Relaxed structures from a DFT study of an O dangling bond (backed by one Si) near the interface of SiO2 on Si(001) under 1.5% biaxial compression

They can include metastable forms and reference structures, such as a clean host or a free molecule. Learned potentials proposed many of the starting structures, and made any amorphous part.

A periodic cell (H5O69Si133, net moment 1 μB), relaxed in HSE06:
207
Lattice="10.7253 0 0 0 10.7253 0 0.5164 0.1638 30.357" pbc="T T T"
O 2.779 8.057 0.165
O 8.181 2.667 0.267
Si 4.358 4.037 0.614
Si 1.631 6.975 0.62
Si 3.893 9.171 0.636
Si 1.271 1.288 0.727
Si 7.14 1.516 0.806
Si 9.291 3.728 0.85
Si 7.338 7.254 0.812
Si 9.008 8.958 0.795
Si 2.785 5.308 1.86
Si 2.796 0.037 1.983
Si 8.204 5.434 2.022
Si 0.103 8.075 2.009
Si 5.493 8.082 1.989
Si 5.59 2.725 2.083
Si 10.761 2.575 2.209
Si 8.182 10.675 2.156
Si 4.154 6.644 3.298
Si 4.163 1.363 3.369
Si 1.474 4.02 3.359
Si 6.881 4.093 3.446
Si 9.577 6.689 3.432
Si 1.449 9.426 3.382
Si 6.735 9.414 3.467
Si 9.489 1.246 3.578
Si 2.815 2.694 4.747
Si 2.816 8.024 4.682
Si 5.446 0.042 4.824
Si 8.167 2.695 4.822
Si 0.172 5.347 4.792
Si 5.475 5.383 4.776
Si 8.159 8.04 4.751
Si 0.158 10.678 4.873
Si 4.149 4.029 6.142
Si 1.505 6.714 6.131
Si 4.111 9.367 6.128
Si 1.489 1.354 6.163
Si 6.812 1.37 6.182
Si 9.542 4.013 6.166
Si 6.828 6.716 6.152
Si 9.491 9.35 6.177
Si 0.14 2.673 7.545
Si 5.481 2.707 7.537
Si 2.825 5.376 7.523
Si 8.178 5.357 7.508
Si 0.134 8.019 7.514
Si 5.478 8.061 7.514
Si 2.801 10.715 7.521
Si 8.167 10.734 7.528
Si 4.141 1.349 8.877
Si 9.508 1.339 8.92
Si 1.488 4.022 8.893
Si 6.844 4.03 8.904
Si 4.159 6.716 8.913
Si 9.528 6.68 8.884
Si 1.45 9.378 8.892
Si 6.81 9.406 8.895
Si 8.165 8.03 10.214
Si 2.83 2.688 10.266
Si 8.166 2.686 10.296
Si 10.866 5.343 10.258
Si 5.514 5.372 10.274
Si 2.798 8.059 10.276
Si 10.851 10.712 10.278
Si 5.471 10.768 10.258
Si 1.493 1.336 11.624
Si 4.182 4.025 11.647
Si 1.48 6.669 11.637
Si 6.862 6.713 11.639
Si 4.13 9.442 11.63
Si 9.475 9.353 11.603
Si 6.777 1.375 11.671
Si 9.535 4.025 11.653
Si 5.502 8.099 12.934
Si 8.094 10.672 12.948
Si 10.894 2.669 12.985
Si 2.873 5.37 13.02
Si 8.199 5.37 13.031
Si 10.787 7.969 12.952
Si 5.475 2.732 13.112
Si 2.811 10.763 13.058
Si 9.461 1.294 14.217
Si 4.231 6.79 14.344
Si 1.411 9.304 14.252
Si 1.544 3.991 14.361
Si 6.78 9.373 14.404
Si 4.135 1.377 14.511
Si 6.862 4.106 14.468
Si 9.505 6.693 14.458
Si 10.726 10.585 15.549
Si 8.235 2.637 15.668
Si 10.935 5.324 15.713
Si 2.781 8.069 15.651
Si 5.703 5.684 15.802
Si 8.12 8.047 15.805
Si 5.487 10.728 15.829
Si 3.003 2.917 15.896
O 1.049 0.832 16.344
Si 9.941 3.615 16.911
Si 4.173 4.549 17.007
Si 1.77 6.478 17.019
Si 7.141 1.135 17.082
Si 3.92 9.498 17.071
Si 9.264 9.59 17.059
Si 0.805 2.006 17.428
O 2.321 2.589 17.408
Si 6.799 7.022 17.459
O 2.982 5.53 17.561
O 8.224 10.742 17.593
H 3.004 10.44 17.765
O 4.943 3.958 18.309
H 9.531 4.014 18.265
O 1.095 7.12 18.346
O 6.633 1.941 18.401
O 9.847 8.862 18.405
Si 5.257 8.408 18.6
O 11.02 1.33 18.802
Si 6.208 3.341 19.077
O 7.465 4.364 19.124
O 9.449 6.31 19.13
Si 10.488 7.556 19.122
Si 7.877 5.926 19.334
O 5.864 9.679 19.467
O 4.643 7.392 19.745
Si 10.698 1.24 20.369
O 5.732 3.079 20.579
O 10.919 7.973 20.619
O 9.116 1.163 20.73
O 7.625 6.245 20.92
Si 5.501 10.255 20.942
O 0.665 10.608 20.913
O 4.498 0.79 20.956
O 0.556 2.568 21.056
O 3.169 3 21.248
Si 4.613 2.326 21.45
Si 4.456 7.532 21.354
Si 10.752 9.269 21.561
O 6.858 10.755 21.633
O 2.946 7.134 21.741
O 1.441 4.924 21.76
O 4.783 9.063 21.765
O 9.159 9.496 21.768
Si 8.425 0.208 21.854
Si 1.715 3.328 21.852
O 5.433 6.564 22.187
Si 6.936 6.016 22.375
Si 2.252 6.003 22.652
O 6.915 4.461 22.828
O 5.123 2.472 22.975
O 0.748 9.06 22.973
O 8.66 0.824 23.32
O 1.543 2.735 23.387
O 3.382 5.134 23.406
O 7.644 6.85 23.569
Si 6.13 3.431 23.81
O 1.334 6.665 23.788
Si 0.651 8.057 24.226
O 7.146 2.499 24.636
O 9.856 7.743 24.577
Si 7.996 1.137 24.753
O 5.296 4.283 24.897
Si 3.866 5.02 24.938
Si 8.446 7.104 24.951
O 7.051 10.624 25.216
O 1.361 8.737 25.477
O 4.021 6.487 25.578
O 2.745 4.149 25.679
O 9.205 1.365 25.791
O 8.629 5.702 25.752
O 7.74 8.17 25.941
O 5.263 8.769 26.081
Si 6.745 9.405 26.238
H 2.853 10.559 26.369
O 0.738 2.616 26.494
Si 4.408 7.548 26.73
Si 2.087 9.376 26.766
Si 9.972 2.176 26.947
Si 2.02 3.48 26.936
O 9.153 3.538 27.265
Si 8.834 5.125 27.251
O 3.078 8.219 27.35
O 3.076 2.505 27.672
O 5.218 4.078 27.729
O 6.884 9.991 27.748
O 5.244 6.747 27.866
O 0.982 9.797 27.865
O 1.634 4.668 27.955
O 10.057 5.94 27.957
O 5.354 1.393 28.054
O 7.484 5.366 28.093
O 10.098 1.169 28.211
Si 4.522 2.742 28.335
Si 5.914 5.381 28.412
Si 6.102 0.181 28.828
Si 0.569 5.438 28.879
Si 10.804 10.614 28.916
O 1.34 6.632 29.64
O 9.731 9.596 29.578
O 5.034 9.993 29.631
H 7.584 7.171 29.737
O 7.125 0.858 29.864
O 4.389 3.027 29.924
O 10.7 4.398 29.95
O 5.688 5.278 30.021
O 0.954 0.376 30.177
H 2.327 2.444 30.155

A periodic cell (H5O69Si133, charge +1), relaxed in HSE06:
207
Lattice="10.7253 0 0 0 10.7253 0 0.5164 0.1638 30.357" pbc="T T T"
O 2.783 8.066 0.176
O 8.189 2.668 0.287
Si 4.362 4.036 0.564
Si 1.63 6.979 0.584
Si 3.903 9.181 0.606
Si 1.262 1.283 0.682
Si 7.145 1.513 0.784
Si 9.297 3.741 0.838
Si 7.335 7.248 0.783
Si 9.003 8.958 0.75
Si 2.795 5.311 1.85
Si 2.793 0.045 1.966
Si 8.192 5.439 2.025
Si 0.095 8.079 1.995
Si 5.499 8.083 1.978
Si 5.58 2.724 2.069
Si 0.06 2.584 2.194
Si 8.193 10.669 2.15
Si 1.482 4.03 3.344
Si 4.154 6.651 3.276
Si 4.16 1.363 3.351
Si 6.868 4.092 3.426
Si 9.575 6.694 3.419
Si 1.448 9.429 3.352
Si 9.498 1.258 3.546
Si 6.741 9.413 3.453
Si 2.816 2.695 4.747
Si 2.814 8.028 4.683
Si 5.446 0.045 4.818
Si 8.165 2.698 4.819
Si 0.173 5.35 4.789
Si 5.471 5.391 4.778
Si 8.16 8.041 4.759
Si 0.156 10.676 4.866
Si 1.484 1.353 6.149
Si 4.148 4.033 6.133
Si 1.503 6.716 6.123
Si 6.826 6.716 6.147
Si 4.112 9.371 6.117
Si 6.811 1.368 6.171
Si 9.541 4.016 6.154
Si 9.492 9.355 6.171
Si 5.481 2.709 7.544
Si 2.822 5.376 7.532
Si 8.177 5.356 7.517
Si 0.136 8.02 7.524
Si 5.472 8.062 7.523
Si 2.799 10.714 7.528
Si 8.163 10.735 7.538
Si 0.135 2.671 7.551
Si 9.503 1.34 8.921
Si 4.134 1.352 8.873
Si 1.484 4.02 8.891
Si 6.842 4.031 8.906
Si 4.155 6.716 8.914
Si 9.524 6.682 8.884
Si 1.45 9.379 8.895
Si 6.805 9.406 8.896
Si 8.16 8.028 10.23
Si 2.826 2.687 10.284
Si 8.161 2.686 10.316
Si 10.862 5.34 10.274
Si 5.51 5.372 10.293
Si 2.794 8.056 10.297
Si 10.846 10.712 10.294
Si 5.462 10.767 10.271
Si 1.486 1.337 11.633
Si 1.476 6.663 11.648
Si 4.124 9.442 11.641
Si 9.468 9.353 11.612
Si 6.762 1.38 11.675
Si 4.177 4.025 11.658
Si 9.53 4.026 11.667
Si 6.857 6.713 11.652
Si 10.887 2.664 13.017
Si 2.863 5.361 13.048
Si 10.778 7.962 12.971
Si 5.496 8.098 12.963
Si 8.075 10.669 12.959
Si 5.469 2.734 13.139
Si 8.193 5.37 13.059
Si 2.803 10.763 13.08
Si 9.433 1.294 14.223
Si 1.403 9.299 14.261
Si 1.535 3.985 14.391
Si 4.223 6.781 14.361
Si 6.776 9.375 14.426
Si 4.123 1.38 14.526
Si 6.857 4.106 14.493
Si 9.499 6.693 14.482
Si 10.717 10.592 15.559
Si 8.236 2.639 15.704
Si 10.923 5.316 15.748
Si 2.773 8.065 15.667
Si 5.698 5.687 15.833
Si 8.126 8.061 15.836
Si 5.477 10.733 15.849
Si 2.993 2.907 15.942
O 1.05 0.908 16.237
Si 9.942 3.608 16.96
Si 4.166 4.547 17.047
Si 1.757 6.484 17.048
Si 7.123 1.143 17.117
Si 3.91 9.498 17.079
Si 9.273 9.609 17.104
Si 0.796 1.969 17.447
O 2.314 2.56 17.437
Si 6.806 7.022 17.482
O 2.97 5.534 17.565
O 8.202 10.741 17.597
H 2.976 10.442 17.744
O 4.945 3.968 18.33
H 9.514 4.013 18.303
O 6.614 1.953 18.418
O 1.086 7.148 18.352
O 9.834 8.861 18.429
Si 5.248 8.411 18.618
O 10.959 1.153 18.706
Si 6.194 3.344 19.131
O 7.457 4.367 19.131
O 9.453 6.316 19.133
Si 10.489 7.565 19.166
Si 7.891 5.916 19.371
O 5.847 9.691 19.45
O 4.625 7.385 19.726
Si 10.736 1.245 20.326
O 5.715 3.083 20.616
O 10.928 7.994 20.643
O 9.152 1.164 20.717
O 0.645 2.629 20.758
O 7.64 6.244 20.94
O 0.707 10.624 20.909
O 4.521 0.791 20.969
Si 5.508 10.255 20.951
O 3.153 2.99 21.284
Si 4.425 7.519 21.348
Si 4.574 2.329 21.493
Si 10.801 9.303 21.591
O 6.896 10.712 21.599
O 1.427 4.88 21.749
O 2.92 7.109 21.708
O 4.778 9.049 21.742
Si 8.455 0.226 21.848
O 9.212 9.525 21.815
Si 1.644 3.237 21.923
O 5.428 6.559 22.15
Si 6.918 6.013 22.387
Si 2.237 5.946 22.619
O 6.908 4.465 22.846
O 5.157 2.441 23.001
O 0.81 9.062 22.99
O 8.632 0.876 23.305
O 1.414 2.658 23.343
O 3.435 5.18 23.381
O 7.599 6.867 23.58
Si 6.127 3.43 23.83
O 1.353 6.64 23.779
Si 0.669 8.023 24.209
O 9.856 7.725 24.514
Si 7.998 1.165 24.746
O 7.154 2.531 24.688
O 5.291 4.284 24.916
Si 3.871 5.045 24.907
Si 8.452 7.112 24.927
O 7.059 10.642 25.212
O 1.319 8.663 25.522
O 4.057 6.508 25.572
O 2.743 4.229 25.696
O 8.626 5.712 25.743
O 9.203 1.348 25.803
O 7.779 8.185 25.941
O 5.291 8.785 26.088
Si 6.775 9.415 26.216
H 2.826 10.546 26.294
O 0.748 2.614 26.495
Si 4.43 7.562 26.716
Si 2.09 9.362 26.739
Si 9.983 2.18 26.922
Si 2.031 3.483 26.894
Si 8.845 5.126 27.225
O 9.167 3.541 27.27
O 3.11 8.243 27.357
O 3.1 2.504 27.625
O 5.25 4.082 27.729
O 6.916 9.991 27.744
O 10.073 5.941 27.938
O 5.26 6.763 27.874
O 1.027 9.807 27.888
O 1.651 4.623 27.99
O 5.377 1.402 28.054
O 7.513 5.377 28.106
O 10.112 1.183 28.215
Si 4.532 2.749 28.293
Si 5.937 5.396 28.387
Si 6.122 0.181 28.796
Si 0.58 5.434 28.847
Si 10.806 10.617 28.888
O 9.723 9.588 29.547
O 1.35 6.638 29.617
O 5.052 10.002 29.622
H 7.576 7.157 29.714
O 7.136 0.846 29.864
O 4.372 3.032 29.899
O 10.699 4.443 29.969
O 5.704 5.284 30.013
H 2.313 2.41 30.08
O 0.902 0.351 30.216

A periodic cell (H11O138Si266, net moment 1 μB), relaxed in HSE06:
415
Lattice="10.7253 10.7253 0 -10.7253 10.7253 0 0.5164 0.1638 30.357" pbc="T T T"
O -7.944 8.058 0.166
O 2.781 8.06 0.163
O -2.538 2.665 0.269
O -2.53 13.386 0.26
Si 1.633 6.977 0.619
Si -6.831 9.172 0.639
Si 3.897 9.171 0.635
Si -6.366 14.761 0.613
Si 4.366 14.761 0.625
Si 1.634 17.7 0.621
Si 1.27 1.286 0.728
Si 1.275 12.005 0.73
Si -3.388 7.248 0.814
Si -1.716 8.956 0.793
Si -3.576 12.239 0.799
Si 7.146 12.239 0.806
Si -1.418 14.448 0.837
Si -3.386 17.973 0.809
Si -1.717 19.682 0.79
Si -1.43 3.728 0.852
Si 2.789 5.31 1.862
Si 2.792 16.037 1.865
Si -2.523 5.43 2.029
Si -5.23 8.082 1.992
Si 0.101 8.076 2.011
Si 5.497 8.079 1.988
Si -7.929 10.762 1.987
Si 2.8 10.758 1.989
Si -2.514 16.152 2.015
Si 0.101 18.802 2.008
Si -5.131 13.443 2.077
Si 5.594 13.44 2.089
Si 0.046 2.58 2.212
Si -2.536 10.673 2.155
Si 8.189 10.672 2.156
Si 0.05 13.304 2.209
Si -6.568 6.646 3.301
Si 4.157 6.645 3.297
Si 1.48 4.022 3.36
Si -3.846 4.09 3.449
Si -1.145 6.686 3.432
Si -9.277 9.426 3.381
Si 1.449 9.425 3.382
Si -6.558 12.088 3.367
Si 4.165 12.084 3.372
Si 1.481 14.747 3.36
Si -3.842 14.815 3.438
Si -1.145 17.409 3.427
Si -3.986 9.416 3.465
Si 6.739 9.413 3.464
Si -1.228 11.974 3.572
Si 9.496 11.973 3.574
Si -7.909 8.025 4.686
Si 2.817 8.023 4.686
Si -7.906 13.418 4.75
Si -2.556 2.693 4.824
Si 0.175 5.345 4.795
Si -5.249 5.384 4.78
Si -2.564 8.04 4.754
Si -5.276 10.768 4.824
Si 5.45 10.765 4.826
Si -2.556 13.42 4.82
Si 2.818 13.417 4.752
Si -5.246 16.108 4.774
Si 0.175 16.071 4.793
Si -2.563 18.763 4.751
Si -10.567 10.677 4.873
Si 0.159 10.678 4.873
Si 1.507 6.711 6.132
Si -6.611 9.368 6.127
Si 4.114 9.366 6.127
Si -6.571 14.755 6.141
Si 4.151 14.754 6.144
Si -3.895 17.439 6.15
Si 1.506 17.437 6.132
Si -1.18 4.011 6.166
Si -3.895 6.715 6.152
Si -1.232 9.35 6.178
Si -9.235 12.077 6.161
Si -3.911 12.095 6.181
Si 1.489 12.078 6.164
Si 6.814 12.093 6.183
Si -1.181 14.736 6.164
Si -1.232 20.073 6.177
Si 0.142 2.67 7.547
Si -2.545 5.355 7.51
Si 2.828 5.374 7.526
Si 0.136 8.017 7.516
Si -5.246 8.061 7.517
Si 5.48 8.059 7.516
Si -7.923 10.713 7.524
Si -2.558 10.732 7.531
Si 2.803 10.713 7.524
Si 8.168 10.731 7.531
Si -5.242 13.431 7.539
Si 0.141 13.397 7.548
Si 5.483 13.43 7.539
Si -2.545 16.08 7.509
Si 2.826 16.1 7.528
Si 0.135 18.742 7.517
Si 1.489 4.02 8.893
Si -1.196 6.678 8.884
Si 4.161 6.715 8.914
Si -3.915 9.405 8.897
Si 1.452 9.377 8.892
Si 6.811 9.404 8.897
Si -6.584 12.073 8.875
Si -1.217 12.063 8.92
Si 4.142 12.072 8.877
Si 9.509 12.062 8.92
Si 1.488 14.746 8.895
Si -3.879 14.754 8.904
Si 6.846 14.753 8.904
Si -1.197 17.403 8.885
Si 4.161 17.44 8.914
Si 1.453 20.101 8.893
Si -2.559 8.027 10.217
Si -2.559 18.752 10.219
Si 0.143 5.34 10.262
Si 2.799 8.057 10.28
Si 0.127 10.71 10.28
Si -5.256 10.767 10.262
Si 5.471 10.766 10.263
Si -7.895 13.41 10.27
Si -2.559 13.411 10.301
Si 2.83 13.409 10.27
Si 8.166 13.41 10.301
Si -5.209 16.096 10.278
Si 0.141 16.066 10.264
Si 5.516 16.095 10.277
Si 2.798 18.781 10.282
Si 0.127 21.435 10.28
Si -3.863 6.71 11.641
Si 1.483 6.665 11.64
Si -6.596 9.44 11.633
Si -1.249 9.352 11.603
Si 4.129 9.441 11.632
Si 9.477 9.352 11.605
Si -9.232 12.058 11.625
Si 1.493 12.058 11.626
Si -6.542 14.748 11.648
Si 4.183 14.747 11.648
Si -3.863 17.435 11.643
Si 1.482 17.391 11.644
Si -1.19 4.023 11.657
Si -3.952 12.102 11.671
Si 6.776 12.101 11.674
Si -1.191 14.748 11.658
Si -5.226 8.094 12.94
Si 5.5 8.097 12.941
Si -2.637 10.67 12.945
Si 0.168 2.664 12.99
Si -2.528 5.367 13.036
Si 2.873 5.363 13.027
Si 0.062 7.966 12.954
Si 8.094 10.671 12.951
Si 0.168 13.388 12.991
Si -2.527 16.093 13.038
Si 2.871 16.085 13.029
Si 0.063 18.694 12.959
Si -7.916 10.761 13.061
Si 2.81 10.761 13.062
Si -5.253 13.458 13.12
Si 5.472 13.456 13.12
Si -1.271 12.015 14.213
Si 9.461 12.015 14.221
Si 4.229 6.785 14.347
Si 1.413 9.299 14.251
Si 4.228 17.508 14.347
Si 1.413 20.029 14.256
Si 1.543 3.983 14.368
Si -3.946 9.373 14.404
Si 6.78 9.374 14.406
Si 1.544 14.705 14.373
Si -1.219 6.692 14.459
Si -6.596 12.102 14.514
Si 4.129 12.102 14.517
Si -3.863 14.829 14.473
Si 6.861 14.827 14.471
Si -1.219 17.416 14.462
Si 0.004 10.588 15.543
Si 10.731 10.588 15.556
Si 0.209 5.32 15.717
Si 2.781 8.067 15.657
Si -2.486 13.359 15.672
Si 8.236 13.359 15.674
Si 0.21 16.044 15.72
Si 2.782 18.791 15.656
Si -5.024 5.682 15.81
Si 5.704 5.687 15.81
Si -2.599 8.055 15.809
Si 8.125 8.055 15.811
Si -5.24 10.728 15.831
Si 5.487 10.729 15.835
Si 3 2.914 15.908
Si 2.997 13.632 15.919
O -9.666 11.578 16.324
O 1.064 11.595 16.277
Si -0.787 3.614 16.919
Si -0.783 14.337 16.922
Si 4.173 4.553 17.016
Si 1.767 6.478 17.021
Si 4.171 15.274 17.021
Si 1.768 17.204 17.022
Si -6.806 9.498 17.072
Si 3.919 9.5 17.073
Si -1.454 9.601 17.068
Si 9.268 9.598 17.071
Si -3.588 11.862 17.082
Si 7.138 11.863 17.089
Si 0.806 2.007 17.43
O 2.321 2.592 17.424
Si 0.8 12.716 17.417
O 2.316 13.301 17.432
Si -3.92 7.024 17.461
Si 6.802 7.029 17.462
O 2.977 5.531 17.567
O -2.506 10.744 17.594
O 8.225 10.749 17.6
O 2.978 16.257 17.568
H -7.724 10.44 17.764
H 3 10.443 17.762
H -1.199 4.014 18.271
O 1.091 7.124 18.347
O -5.787 14.688 18.32
H -1.198 14.732 18.274
O 4.94 14.691 18.325
O 1.094 17.855 18.346
O -0.883 8.865 18.413
O -4.096 12.672 18.399
O 6.629 12.673 18.407
O -0.882 19.594 18.419
Si -5.467 8.407 18.598
Si 5.258 8.412 18.602
O 0.252 11.961 18.737
O 0.295 1.308 18.792
O -3.263 4.367 19.14
O -1.274 6.317 19.149
Si -0.235 7.564 19.132
Si -4.517 14.07 19.08
Si 6.204 14.069 19.092
O -3.261 15.095 19.123
O -1.274 17.04 19.136
Si -0.235 18.286 19.129
Si -2.847 5.929 19.344
Si -2.845 16.655 19.339
O -4.861 9.68 19.462
O 5.863 9.683 19.469
O -6.083 7.394 19.743
O 4.648 7.393 19.745
Si -0.021 11.972 20.324
Si -0.019 1.235 20.363
O 0.208 7.993 20.621
O -4.984 13.806 20.584
O 5.725 13.801 20.592
O 0.2 18.701 20.626
O -1.596 11.905 20.73
O 9.126 11.885 20.732
O -3.103 6.25 20.929
Si -5.216 10.256 20.938
Si 5.507 10.254 20.948
O -10.048 10.61 20.92
O 0.68 10.634 20.915
O 0.594 13.338 20.883
O -3.097 16.969 20.926
O 0.568 2.572 21.03
O -6.22 11.518 20.956
O 4.502 11.511 20.973
O 3.177 3.004 21.25
O 3.158 13.713 21.274
Si -6.274 7.535 21.351
Si 4.461 7.529 21.354
Si 4.601 13.05 21.462
Si -6.105 13.052 21.451
Si 0.045 9.294 21.561
O -3.855 10.755 21.621
O 6.869 10.75 21.633
Si 0.04 19.996 21.57
O 1.443 4.927 21.748
O 2.949 7.137 21.738
O 2.941 17.859 21.735
Si 1.718 3.332 21.84
O -5.94 9.065 21.761
O 4.797 9.056 21.77
O -1.548 9.515 21.771
O 9.174 9.5 21.787
Si -2.289 10.948 21.849
Si 1.678 14.025 21.845
O 1.439 15.637 21.774
Si 8.434 10.935 21.859
O -5.299 6.568 22.186
O 5.431 6.553 22.185
Si -3.798 6.021 22.379
Si -3.789 16.738 22.378
Si 2.25 6.006 22.645
Si 2.251 16.722 22.646
O -3.82 4.466 22.838
O -3.805 15.183 22.836
O 0.767 9.074 22.973
O -5.598 13.195 22.978
O 5.119 13.196 22.99
O 0.766 19.786 22.98
O -2.077 11.561 23.32
O 8.661 11.561 23.322
O 1.428 13.406 23.311
O 1.529 2.736 23.372
O 3.376 5.134 23.403
O 3.398 15.885 23.415
O -3.097 6.855 23.577
O -3.089 17.577 23.574
O 1.331 6.669 23.78
Si -4.595 14.156 23.816
Si 6.127 14.157 23.817
O 1.337 17.383 23.79
H 1.867 13.781 24.079
Si 0.651 8.063 24.217
Si 0.656 18.776 24.228
O -0.875 7.751 24.55
O 7.146 13.231 24.645
O -0.869 18.468 24.566
O -3.588 13.225 24.652
Si -2.739 11.861 24.754
Si 7.995 11.867 24.755
Si 3.861 5.022 24.934
Si -2.277 7.109 24.947
O -5.434 15.011 24.897
O 5.292 15.005 24.912
Si 3.862 15.737 24.944
Si -2.278 17.834 24.95
O -3.684 10.619 25.213
O 7.048 10.628 25.213
O 1.346 8.726 25.487
O 1.358 19.441 25.494
O 4.017 6.49 25.575
O 2.718 14.801 25.614
O 2.739 4.152 25.677
O -2.085 5.709 25.748
O 3.976 17.172 25.651
O -1.532 12.082 25.8
O 9.202 12.088 25.797
O -2.092 16.433 25.753
O -2.971 8.175 25.946
O 7.748 8.178 25.943
O -5.458 8.736 26.068
O 5.266 8.767 26.077
Si -3.984 9.397 26.234
Si 6.746 9.409 26.235
H -7.882 10.561 26.347
H 2.848 10.553 26.352
O 0.737 2.614 26.491
O 0.738 13.331 26.484
Si 4.409 7.548 26.727
Si -6.321 7.543 26.757
Si -8.64 9.381 26.767
Si 2.084 9.372 26.764
Si -0.754 2.179 26.949
Si 2.018 3.479 26.933
Si -0.758 12.896 26.947
Si 2.015 14.2 26.934
Si -1.887 5.13 27.248
O -1.569 3.543 27.263
O 3.081 8.222 27.35
O -1.56 14.268 27.263
Si -1.891 15.854 27.251
O 3.086 18.968 27.37
O -3.858 9.985 27.744
O 6.879 9.999 27.744
O -7.65 13.229 27.666
O 3.076 13.244 27.678
O -5.509 14.803 27.727
O 5.209 14.817 27.736
O 5.244 6.746 27.864
O -5.477 6.759 27.897
O 0.993 9.806 27.871
O 1.635 15.42 27.912
O 0.987 20.537 27.868
O 1.632 4.665 27.956
O -0.666 5.945 27.957
O -0.672 16.671 27.963
O -3.24 5.369 28.085
O -5.373 12.12 28.057
O 5.351 12.128 28.058
O -3.242 16.087 28.09
O -0.619 11.897 28.215
O 10.096 11.901 28.217
Si -6.207 13.469 28.333
Si 4.523 13.477 28.344
Si -4.813 16.106 28.41
Si 5.92 16.112 28.424
Si -4.626 10.907 28.827
Si 6.1 10.912 28.827
Si 0.57 5.441 28.878
Si 0.079 10.612 28.921
Si 10.8 10.619 28.92
Si 0.574 16.167 28.869
O 1.347 6.633 29.637
O -0.996 9.589 29.573
O 9.727 9.592 29.572
O -5.692 9.998 29.637
O 5.033 10 29.631
O 1.353 17.35 29.636
H -3.143 7.165 29.74
H -3.145 17.892 29.736
O -3.593 11.582 29.855
O 7.126 11.589 29.861
O -6.347 13.758 29.922
O 4.382 13.761 29.931
O -0.004 15.108 29.931
O -0.027 4.405 29.952
O -5.036 16.002 30.02
O 5.708 15.994 30.033
H 2.324 2.429 30.142
H 2.33 13.146 30.142
O -9.787 11.099 30.193
O 0.941 11.095 30.194
